Relaxed structures from a DFT study of interstitial C near the interface of SiO2 on 4H-SiC(1-100)

They can include metastable forms and reference structures, such as a clean host or a free molecule. Learned potentials proposed many of the starting structures, and made any amorphous part.

A periodic cell (C81H4O69Si112), relaxed in r2SCAN:
266
Lattice="12.3112 0 0 0 10.0772 0 -0.1149 0.7693 25.09" pbc="T T T"
Si 7.628 5.172 0.181
Si 4.534 5.285 0.168
C 7.764 7.078 0.202
C 1.497 7.188 0.239
C 4.61 7.199 0.15
H 3.041 10.038 0.171
Si 10.754 5.151 0.348
Si 1.486 5.298 0.307
C 10.746 7.042 0.374
Si 6.166 7.781 1.049
Si 6.1 2.701 1.135
Si 3.033 2.791 1.118
C 9.157 4.549 1.126
C 6.08 4.585 1.05
Si 3.062 7.771 1.125
Si 9.188 2.705 1.223
Si 12.3 2.658 1.155
C -0.005 4.544 1.171
C 3.041 4.684 1.181
Si 9.216 7.766 1.195
Si 12.287 7.768 1.18
C 3.048 9.639 1.195
C 12.239 9.646 1.191
C 6.171 9.664 1.157
C 9.196 9.662 1.176
Si 1.504 0.204 2.037
Si 4.597 0.213 2.019
C 1.534 2.096 2.029
C 4.556 2.111 2.005
Si 7.668 0.199 2.086
Si 10.727 0.195 2.091
C 7.637 2.095 2.068
C 10.747 2.09 2.07
Si 6.113 5.227 2.871
Si 9.182 5.221 2.911
Si 12.286 5.21 2.944
Si 3.05 5.261 2.942
C 3.058 7.149 2.916
C 6.15 7.127 2.851
C 9.207 7.118 2.946
C 12.288 7.111 2.941
Si 1.517 2.717 3.813
Si 4.574 2.721 3.797
Si 7.653 2.716 3.828
Si 10.744 2.713 3.831
C 1.516 4.607 3.838
C 4.588 4.611 3.805
C 7.645 4.604 3.8
C 10.728 4.601 3.812
Si 7.664 7.746 3.808
Si 10.748 7.742 3.83
Si 1.517 7.758 3.819
Si 4.606 7.764 3.78
C 1.503 9.646 3.819
C 7.67 9.634 3.845
C 10.737 9.631 3.85
C 4.598 9.652 3.803
Si 3.05 0.196 4.696
Si 6.126 0.198 4.707
Si 9.205 0.192 4.731
Si 12.282 0.196 4.716
C 3.047 2.093 4.702
C 6.113 2.092 4.695
C 9.201 2.09 4.718
C 12.285 2.092 4.708
Si 1.507 5.238 5.61
Si 4.588 5.239 5.581
Si 7.655 5.237 5.583
Si 10.733 5.236 5.589
C 1.512 7.133 5.604
C 4.597 7.136 5.57
C 7.663 7.13 5.587
C 10.742 7.127 5.603
Si 3.043 2.719 6.475
Si 6.122 2.717 6.464
Si 9.206 2.716 6.492
Si 12.276 2.718 6.481
C 3.053 4.609 6.496
C 6.117 4.605 6.469
C 9.199 4.606 6.479
C 12.266 4.607 6.486
Si 3.058 7.756 6.478
Si 6.13 7.758 6.472
Si 9.203 7.755 6.486
Si 12.276 7.755 6.49
C 3.047 9.645 6.479
C 6.13 9.645 6.482
C 9.211 9.643 6.504
C 12.279 9.643 6.492
C 4.587 2.094 7.341
C 1.497 2.094 7.363
C 7.661 2.092 7.361
C 10.751 2.099 7.396
Si 1.504 10.277 7.37
Si 4.589 10.274 7.356
Si 7.67 10.275 7.374
Si 10.751 10.277 7.394
Si 6.117 5.238 8.239
C 6.137 7.131 8.247
Si 3.052 5.238 8.282
Si 9.199 5.239 8.259
Si 12.255 5.239 8.262
C 3.058 7.133 8.269
C 9.202 7.133 8.263
C 12.264 7.132 8.271
Si 1.485 2.713 9.134
Si 4.592 2.723 9.098
Si 7.66 2.719 9.132
C 1.478 4.601 9.135
C 7.647 4.607 9.107
Si 4.617 7.749 9.146
Si 1.498 7.761 9.134
C 4.595 9.635 9.126
C 7.678 9.646 9.15
Si 10.751 2.722 9.185
C 4.606 4.612 9.182
C 10.724 4.614 9.189
Si 7.669 7.76 9.153
Si 10.724 7.761 9.172
C 1.498 9.648 9.15
C 10.758 9.649 9.177
C 3.05 2.076 9.939
C 6.108 2.09 9.987
C 9.197 2.086 10.021
Si 3.055 10.258 10.001
Si 6.129 10.279 10.003
C -0.014 2.11 10.121
Si -0.022 10.283 10.091
Si 9.219 10.282 10.051
Si 7.639 5.245 10.859
Si 1.455 5.251 10.89
C 1.491 7.144 10.904
C 4.651 7.133 10.945
C 7.672 7.142 10.939
Si 4.644 5.242 11
Si 10.71 5.264 10.984
C 10.701 7.159 10.974
Si 3.032 2.717 11.652
C 3.006 4.609 11.73
C 9.131 4.56 11.749
Si 3.072 7.75 11.727
Si 6.075 2.696 11.75
Si 9.215 2.686 11.792
Si -0.05 7.774 11.801
Si 6.172 7.809 11.847
C 3.066 9.604 11.773
C 6.145 9.682 11.768
C 9.226 9.701 11.845
Si -0.02 2.761 11.945
C 6.206 4.572 11.917
C 12.241 4.657 11.91
Si 9.173 7.824 11.869
C -0.013 9.635 11.895
C 4.52 2.085 12.621
C 7.614 2.127 12.65
Si 4.595 10.265 12.645
C 1.614 2.059 12.69
C 10.732 2.088 12.733
Si 1.576 10.225 12.715
Si 7.656 10.334 12.686
Si 10.769 10.289 12.815
O 8.776 4.948 13.127
O 3.116 7.036 13.202
O 12.173 7.106 13.3
Si 2.832 5.448 13.371
O 6.388 7.492 13.474
O 8.983 7.56 13.497
Si 7.257 4.477 13.591
Si -0.019 5.507 13.601
H 10.653 2.485 13.755
O 7.363 2.85 13.91
O 2.142 2.511 14.002
H 4.616 9.799 14.046
Si 3.799 2.638 14.22
O 1.463 5.25 14.187
O 1.801 9.716 14.24
O 7.616 9.714 14.193
Si 7.676 8.081 14.346
C 3.989 4.521 14.43
O 10.866 9.802 14.38
O 11.307 5.056 14.79
O 6.958 5.172 14.985
O 4.66 5.249 15.162
O 4.217 1.95 15.601
Si 1.865 8.984 15.691
O 2.989 7.793 15.773
O 7.721 7.813 15.93
O 0.331 8.481 15.942
Si 11.265 9.362 15.903
O 11.04 3.049 16.448
Si 11.319 4.644 16.362
Si 6.107 5.171 16.426
O 10.038 8.623 16.625
O 11.593 0.573 16.805
O 2.298 10.094 16.804
O 5.367 6.59 16.878
Si 4.222 2.815 16.997
O 5.517 3.742 17.022
Si 4.121 7.6 16.962
O 2.966 3.853 17.053
O 0.457 4.909 17.086
O 10.128 5.413 17.1
Si 8.568 8.322 17.25
O 4.667 9.127 17.264
O 7.425 5.152 17.372
Si 11.729 2 17.473
O 0.961 2.419 17.721
Si 1.544 3.929 17.813
Si 3.554 10.188 17.842
Si 8.807 5.492 18.043
O 7.835 9.622 17.951
O 4.108 1.619 18.082
O 3.214 7.168 18.248
O 8.706 7.112 18.351
O 11.055 2.104 18.931
O 8.985 4.354 19.211
O 1.814 4.358 19.348
O 3.107 9.617 19.296
Si 8.05 10.19 19.491
Si 3.307 8.031 19.616
O 9.625 9.778 19.618
O 7.924 1.771 19.788
O 4.805 7.8 20.17
Si 8.601 3.228 20.339
O 11.698 8.126 20.358
Si 11.311 2.129 20.532
O 2.091 7.557 20.539
O 7.038 9.3 20.458
Si 10.694 9.358 20.747
Si 1.219 4.329 20.855
O 0.239 3.052 20.992
O 11.579 10.689 21.048
O 9.939 2.745 21.127
O 0.375 5.705 21.078
Si 0.601 7.312 21.099
Si 6.121 8.065 21.064
O 6.931 6.662 21.237
O 7.811 4.16 21.455
O 2.452 4.148 21.93
O 9.683 8.983 21.945
Si 7.808 5.639 22.157
O 9.242 6.431 22.351
O 5.515 8.351 22.535
O 0.598 7.886 22.599
Si 9.375 7.898 23.067
O 2.937 8.957 23.107
Si 2.75 4.512 23.479
Si 1.407 8.791 23.644
Si 4.478 8.931 23.605
O 4.099 5.424 23.748
O 7.314 5.471 23.71
O 0.775 10.308 23.686
O 4.959 10.502 23.738
O 7.645 0.907 23.856
O 10.497 0.877 23.887
O 1.464 5.424 23.899
O 7.999 8.252 23.902
H 10.697 5.501 24.028
O 10.648 8.136 24.049
Si 11.987 1.043 24.56
Si 6.169 1.124 24.55
Si 9.071 1.213 24.595
O 2.864 3.267 24.561
O 5.959 2.735 24.746
O -0.088 2.663 24.765
O 9.081 2.835 24.812

A periodic cell (C81H4O69Si112), relaxed in r2SCAN:
266
Lattice="12.3112 0 0 0 10.0772 0 -0.1149 0.7693 25.09" pbc="T T T"
C 4.603 7.204 0.148
Si 7.625 5.173 0.189
Si 4.528 5.292 0.179
C 7.763 7.079 0.192
C 1.485 7.192 0.222
H 3.028 10.046 0.17
Si 1.476 5.301 0.309
Si 10.745 5.152 0.353
C 10.744 7.044 0.37
Si 6.16 7.787 1.044
Si 6.09 2.706 1.138
Si 3.023 2.796 1.134
C 6.073 4.591 1.056
C 9.149 4.553 1.135
Si 3.05 7.777 1.118
Si 9.179 2.709 1.227
Si 12.289 2.661 1.157
C 12.296 4.547 1.174
C 3.03 4.69 1.187
Si 9.21 7.772 1.189
Si 12.279 7.772 1.178
C 3.036 9.646 1.193
C 12.228 9.649 1.189
C 6.161 9.67 1.156
C 9.186 9.667 1.176
Si 1.49 0.209 2.038
Si 4.585 0.218 2.019
C 1.519 2.101 2.034
C 4.547 2.117 2.01
Si 7.657 0.204 2.087
Si 10.716 0.2 2.093
C 7.626 2.101 2.07
C 10.736 2.094 2.074
C 6.137 7.134 2.848
Si 6.1 5.235 2.875
Si 9.169 5.228 2.916
Si 12.268 5.216 2.944
Si 3.032 5.269 2.947
C 9.194 7.125 2.942
C 12.273 7.118 2.939
C 3.04 7.157 2.912
Si 1.497 2.724 3.817
Si 4.559 2.728 3.801
Si 7.638 2.724 3.83
Si 10.727 2.721 3.837
C 1.492 4.614 3.835
C 4.573 4.619 3.805
C 7.632 4.612 3.802
C 10.713 4.609 3.818
Si 10.732 7.75 3.832
Si 1.498 7.766 3.819
Si 4.589 7.771 3.777
Si 7.65 7.754 3.807
C 7.654 9.642 3.844
C 1.485 9.653 3.819
C 4.582 9.659 3.802
C 10.721 9.639 3.852
Si 3.031 0.204 4.695
Si 6.11 0.206 4.707
Si 9.187 0.201 4.734
Si 12.263 0.204 4.721
C 3.029 2.099 4.7
C 6.099 2.101 4.697
C 9.183 2.099 4.724
C 12.264 2.101 4.716
Si 1.473 5.247 5.604
Si 4.566 5.249 5.581
Si 7.638 5.247 5.584
Si 10.712 5.245 5.599
C 1.486 7.142 5.602
C 4.575 7.145 5.569
C 7.644 7.139 5.586
C 10.719 7.136 5.606
Si 3.016 2.727 6.471
Si 6.102 2.727 6.467
Si 9.183 2.727 6.501
Si 12.25 2.729 6.492
C 3.014 4.617 6.469
C 6.102 4.615 6.466
C 9.178 4.617 6.489
C 12.239 4.618 6.503
Si 3.032 7.767 6.476
Si 6.109 7.768 6.471
Si 9.18 7.765 6.489
Si 12.252 7.764 6.497
C 3.023 9.654 6.475
C 6.11 9.655 6.48
C 9.188 9.654 6.506
C 12.255 9.652 6.496
C 4.563 2.1 7.333
Si 4.565 10.284 7.35
C 1.471 2.103 7.364
C 7.637 2.105 7.373
C 10.721 2.111 7.409
Si 1.48 10.285 7.373
Si 7.647 10.286 7.379
Si 10.725 10.288 7.399
Si 2.994 5.249 8.241
Si 6.092 5.254 8.232
C 6.112 7.145 8.247
Si 12.225 5.249 8.292
Si 9.178 5.253 8.27
C 3.025 7.144 8.261
C 9.175 7.145 8.269
C 12.235 7.142 8.279
Si 1.454 2.725 9.138
Si 4.552 2.73 9.086
Si 7.632 2.735 9.147
C 4.538 4.619 9.085
C 7.632 4.624 9.127
Si 1.473 7.766 9.146
Si 4.584 7.769 9.14
C 4.568 9.65 9.117
Si 10.717 2.737 9.203
C 1.452 4.614 9.156
C 10.686 4.628 9.229
Si 7.641 7.773 9.158
Si 10.697 7.771 9.181
C 1.47 9.655 9.15
C 7.652 9.661 9.156
C 10.724 9.662 9.179
C 3.017 2.08 9.932
C 6.074 2.102 9.994
Si 3.028 10.261 10.002
Si 6.096 10.296 9.999
C 9.159 2.113 10.057
C 12.261 2.118 10.118
Si 9.191 10.302 10.061
Si 12.258 10.291 10.088
Si 4.501 5.263 10.836
Si 1.441 5.255 10.942
Si 7.627 5.265 10.88
C 1.467 7.147 10.914
C 4.617 7.153 10.928
Si 10.677 5.274 11.048
C 7.643 7.161 10.954
C 10.672 7.166 10.983
Si 2.99 2.729 11.643
C 6.037 4.579 11.638
Si 6.012 2.687 11.763
Si 9.169 2.715 11.841
C 3 4.614 11.756
Si 3.047 7.735 11.764
Si 12.239 7.773 11.807
Si 6.144 7.856 11.846
C 3.047 9.601 11.765
C 6.109 9.727 11.772
C 9.198 9.72 11.849
Si 12.253 2.763 11.941
C 9.074 4.59 11.884
C 12.219 4.66 11.942
Si 9.157 7.846 11.87
C -0.053 9.631 11.878
C 1.551 2.024 12.656
C 4.45 2.123 12.65
C 10.695 2.096 12.748
C 7.564 2.171 12.701
Si 1.541 10.198 12.679
Si 4.546 10.301 12.658
Si 7.633 10.37 12.684
Si 10.751 10.296 12.817
C 6.05 4.975 13.02
O 3.112 7.029 13.225
O 8.845 4.877 13.347
O 12.165 7.121 13.307
Si 3.09 5.383 13.491
O 5.105 5.597 13.53
O 6.432 7.639 13.483
O 8.997 7.58 13.504
Si 0.084 5.534 13.625
H 10.658 2.489 13.774
O 1.986 2.385 14.009
H 4.588 9.805 14.048
O 7.413 2.746 14.057
Si 7.443 4.404 14.138
O 1.574 5.302 14.122
Si 3.604 2.688 14.223
O 1.765 9.615 14.181
O 7.676 9.8 14.218
Si 7.718 8.173 14.349
O 10.88 9.807 14.384
O 3.677 4.258 14.576
O 11.443 5.111 14.865
O 4.161 1.937 15.515
Si 1.884 8.881 15.623
O 2.912 7.603 15.74
O 7.739 7.815 15.923
Si 11.294 9.363 15.9
O 0.341 8.458 15.959
Si 6.364 4.971 16.263
Si 11.516 4.653 16.412
O 5.285 6.223 16.355
O 11.172 3.067 16.469
O 10.055 8.636 16.624
O 2.47 9.988 16.667
O 11.635 0.567 16.809
O 5.709 3.594 16.847
Si 4.166 7.336 16.768
Si 4.379 2.688 16.936
O 4.8 8.84 17.028
O 0.68 4.85 17.096
O 7.655 5.154 17.184
O 10.361 5.417 17.243
Si 8.594 8.321 17.247
O 3.202 3.729 17.306
Si 11.835 1.986 17.478
Si 3.777 9.987 17.641
O 1.083 2.346 17.719
O 4.432 1.377 17.904
Si 1.705 3.839 17.875
Si 8.957 5.486 18.045
O 7.84 9.598 17.96
O 3.46 6.906 18.175
O 8.746 7.095 18.336
O 11.155 2.114 18.934
O 3.298 9.431 19.088
O 8.966 4.336 19.204
O 1.849 4.285 19.415
Si 3.424 7.862 19.492
Si 8.064 10.169 19.499
O 9.644 9.774 19.612
O 7.931 1.753 19.788
O 4.871 7.669 20.173
Si 8.615 3.203 20.343
O 11.736 8.11 20.302
O 2.124 7.497 20.365
Si 11.349 2.108 20.543
O 7.053 9.272 20.462
Si 10.727 9.329 20.723
Si 1.234 4.302 20.9
Si 0.66 7.3 21.023
O 11.605 10.661 21.042
O 9.959 2.713 21.106
O 0.245 3.035 21.068
O 0.408 5.697 21.076
Si 6.153 8.027 21.079
O 6.988 6.645 21.263
O 7.842 4.133 21.468
O 9.721 8.931 21.917
O 2.471 4.127 21.964
Si 7.846 5.609 22.181
O 9.283 6.391 22.375
O 0.674 7.904 22.513
O 5.519 8.34 22.531
Si 9.408 7.873 23.063
O 2.947 8.976 23.102
Si 2.754 4.507 23.505
Si 1.412 8.796 23.621
Si 4.485 8.932 23.601
O 7.329 5.448 23.723
O 0.761 10.305 23.677
O 4.968 10.501 23.728
O 4.101 5.423 23.763
O 7.641 0.91 23.856
O 10.487 0.875 23.884
O 1.462 5.42 23.905
O 8.028 8.239 23.891
H 10.69 5.492 24.039
O 10.684 8.126 24.041
Si 11.978 1.042 24.557
Si 6.165 1.13 24.551
Si 9.065 1.217 24.597
O 2.862 3.263 24.581
O 5.951 2.739 24.748
O -0.1 2.662 24.766
O 9.075 2.839 24.814

A periodic cell (C81H4O69Si112), relaxed in r2SCAN:
266
Lattice="12.3112 0 0 0 10.0772 0 -0.1149 0.7693 25.09" pbc="T T T"
Si 7.627 5.164 0.175
Si 4.539 5.268 0.162
C 7.763 7.068 0.211
C 4.612 7.182 0.158
H 3.046 10.015 0.172
Si 10.759 5.138 0.335
Si 1.49 5.285 0.305
C 1.502 7.175 0.255
C 10.746 7.028 0.378
C 6.084 4.565 1.04
Si 6.107 2.681 1.129
Si 3.038 2.772 1.103
C 9.161 4.531 1.11
Si 3.067 7.751 1.138
Si 6.169 7.762 1.059
Si -0.005 2.643 1.153
Si 9.194 2.687 1.217
C -0.001 4.527 1.159
C 3.046 4.664 1.169
Si 9.221 7.749 1.204
Si 12.288 7.752 1.186
C 3.054 9.618 1.197
C 6.177 9.645 1.156
C 9.202 9.643 1.175
C 12.243 9.63 1.192
Si 1.51 0.183 2.038
Si 4.604 0.192 2.018
C 1.542 2.076 2.019
C 4.561 2.089 1.992
Si 7.675 0.177 2.086
Si 10.733 0.175 2.093
C 7.644 2.073 2.059
C 10.754 2.07 2.063
Si -0.015 5.186 2.935
Si 3.06 5.234 2.934
Si 6.122 5.201 2.864
Si 9.193 5.197 2.902
C -0.015 7.087 2.939
C 3.067 7.122 2.917
C 6.159 7.101 2.852
C 9.217 7.092 2.948
Si 1.529 2.69 3.806
Si 4.583 2.692 3.788
Si 7.664 2.688 3.82
Si 10.756 2.686 3.826
C 1.527 4.579 3.824
C 4.598 4.582 3.791
C 7.657 4.575 3.785
C 10.743 4.573 3.798
Si 1.526 7.731 3.819
Si 4.616 7.736 3.78
Si 7.675 7.718 3.809
Si 10.76 7.715 3.833
C 1.514 9.619 3.816
C 4.607 9.624 3.799
C 7.68 9.606 3.841
C 10.748 9.604 3.848
Si -0.017 0.165 4.718
Si 3.061 0.166 4.695
Si 6.136 0.167 4.704
Si 9.216 0.161 4.729
C -0.013 2.062 4.699
C 3.059 2.062 4.693
C 6.123 2.06 4.681
C 9.214 2.058 4.706
Si 1.525 5.205 5.598
Si 4.602 5.206 5.568
Si 7.674 5.203 5.569
Si 10.757 5.203 5.577
C 1.526 7.1 5.597
C 4.611 7.103 5.564
C 7.681 7.095 5.583
C 10.761 7.094 5.601
C 6.133 4.566 6.442
Si -0.015 2.683 6.475
Si 3.06 2.683 6.468
Si 6.137 2.679 6.45
Si 9.225 2.678 6.48
C -0.018 4.572 6.471
C 3.069 4.574 6.481
C 9.224 4.567 6.452
Si -0.016 7.72 6.495
Si 3.071 7.721 6.473
Si 6.146 7.721 6.466
Si 9.222 7.718 6.483
C -0.015 9.608 6.493
C 3.061 9.61 6.475
C 6.143 9.608 6.476
C 9.226 9.605 6.499
C 7.677 2.048 7.339
C 4.605 2.054 7.33
C 1.516 2.058 7.359
C 10.77 2.057 7.382
Si 1.522 10.24 7.375
Si 4.603 10.236 7.356
Si 7.683 10.233 7.369
Si 10.764 10.237 7.394
Si -0.017 5.198 8.25
Si 6.137 5.196 8.207
Si 9.238 5.197 8.225
C 6.155 7.088 8.234
Si 3.074 5.198 8.269
C -0.021 7.092 8.277
C 3.072 7.093 8.255
C 9.227 7.09 8.257
C 7.68 4.554 9.035
Si 1.513 2.674 9.134
Si 4.617 2.677 9.089
Si 7.683 2.665 9.107
C 1.513 4.565 9.141
Si 1.527 7.72 9.146
Si 4.628 7.707 9.128
Si 7.689 7.715 9.142
C 4.61 9.592 9.125
C 7.69 9.596 9.142
Si 10.776 2.676 9.171
C 4.629 4.566 9.153
C 10.769 4.569 9.151
Si 10.746 7.716 9.18
C 1.52 9.608 9.156
C 10.772 9.603 9.177
C 3.078 2.029 9.937
C 6.135 2.036 9.97
C 9.217 2.018 9.991
Si 3.077 10.207 10.019
Si 6.147 10.231 10.008
C 0.01 2.072 10.113
Si -0.007 10.243 10.087
Si 9.223 10.219 10.055
Si 7.7 5.199 10.757
Si 1.51 5.215 10.91
Si 10.777 5.216 10.938
C 1.528 7.107 10.923
C 4.656 7.089 10.906
C 7.689 7.093 10.923
Si 4.677 5.2 10.96
C 10.723 7.111 10.986
Si 3.074 2.686 11.642
C 9.206 4.478 11.61
Si 6.111 2.629 11.736
C 3.064 4.576 11.743
Si 9.242 2.612 11.754
C 6.273 4.512 11.781
Si -0.022 7.737 11.806
Si 3.112 7.686 11.771
Si 6.158 7.766 11.8
C 3.085 9.557 11.811
C 6.149 9.647 11.778
Si 0.015 2.734 11.937
C -0.022 4.626 11.916
Si 9.175 7.758 11.905
C -0.003 9.603 11.888
C 9.224 9.644 11.86
C 4.556 2.084 12.639
C 1.654 2.046 12.681
C 7.643 2.072 12.685
C 10.761 2.054 12.702
Si 1.579 10.219 12.701
Si 4.609 10.256 12.679
Si 7.654 10.216 12.782
Si 10.765 10.257 12.783
O 8.904 4.894 12.979
O 3.242 6.934 13.237
Si 7.342 4.505 13.334
O 12.245 7.084 13.313
Si 2.98 5.338 13.445
O 6.228 7.405 13.416
O 8.943 7.443 13.507
Si 0.064 5.484 13.612
H 10.652 2.444 13.723
O 7.391 2.936 13.888
O 2.189 2.504 13.992
H 4.626 9.809 14.088
Si 3.83 2.817 14.177
O 1.55 5.212 14.191
O 7.556 9.445 14.205
O 4.046 4.46 14.307
O 1.7 9.767 14.252
Si 7.579 7.727 14.448
O 10.79 9.813 14.359
C 7.115 5.759 14.667
O 11.335 5.08 14.789
O 6.461 5.084 15.545
O 4.288 2.292 15.627
Si 1.688 9.077 15.702
O 2.782 7.87 15.791
Si 11.15 9.456 15.895
O 0.183 8.542 15.969
O 7.619 7.855 16.118
Si 11.122 4.732 16.354
O 10.84 3.145 16.506
O 11.502 0.696 16.744
O 9.946 8.754 16.662
O 4.985 6.651 16.835
O 2.098 10.183 16.833
O 2.705 4.031 16.944
O 9.795 5.467 16.93
Si 3.975 3.025 17.04
Si 3.844 7.759 17.007
Si 5.886 5.359 17.073
O 0.177 5.051 17.215
Si 8.517 8.434 17.333
O 4.455 9.258 17.284
Si 11.588 2.091 17.481
O 5.173 3.997 17.507
O 0.805 2.555 17.72
Si 1.347 4.077 17.813
Si 3.341 10.326 17.873
O 7.184 5.445 17.96
O 7.768 9.721 18.036
O 3.81 1.783 18.063
Si 8.772 5.644 18.19
O 3.006 7.332 18.324
O 8.81 7.257 18.472
O 10.959 2.115 18.963
O 9.091 4.428 19.239
O 1.754 4.457 19.332
O 2.977 9.763 19.357
Si 8.021 10.281 19.561
Si 3.22 8.183 19.688
O 9.591 9.855 19.671
O 7.911 1.867 19.822
O 4.761 7.943 20.133
Si 8.617 3.304 20.365
O 11.671 8.181 20.398
O 7.004 9.393 20.529
Si 11.283 2.173 20.554
O 2.069 7.661 20.659
Si 10.668 9.415 20.787
Si 1.195 4.385 20.853
O 0.221 3.101 20.964
O 11.562 0.664 21.082
O 0.352 5.758 21.096
Si 6.079 8.136 21.065
O 9.93 2.808 21.181
O 6.887 6.722 21.196
Si 0.562 7.363 21.154
O 7.777 4.24 21.42
O 2.439 4.177 21.908
O 9.655 9.039 21.98
Si 7.766 5.71 22.139
O 9.207 6.485 22.319
O 5.47 8.333 22.541
O 0.539 7.897 22.663
Si 9.347 7.93 23.077
O 2.923 8.951 23.124
Si 2.749 4.513 23.466
Si 4.461 8.924 23.629
O 4.103 5.419 23.735
O 7.29 5.508 23.69
Si 1.399 8.792 23.676
O 0.786 10.314 23.697
O 4.958 10.49 23.742
O 7.65 0.892 23.852
O 10.503 0.869 23.89
O 1.466 5.427 23.889
O 7.967 8.257 23.91
H 10.699 5.508 24.008
O 10.618 8.144 24.06
O 2.862 3.262 24.54
Si 11.989 1.037 24.567
Si 6.175 1.107 24.551
Si 9.075 1.196 24.596
O 5.967 2.718 24.738
O -0.086 2.655 24.76
O 9.083 2.819 24.805
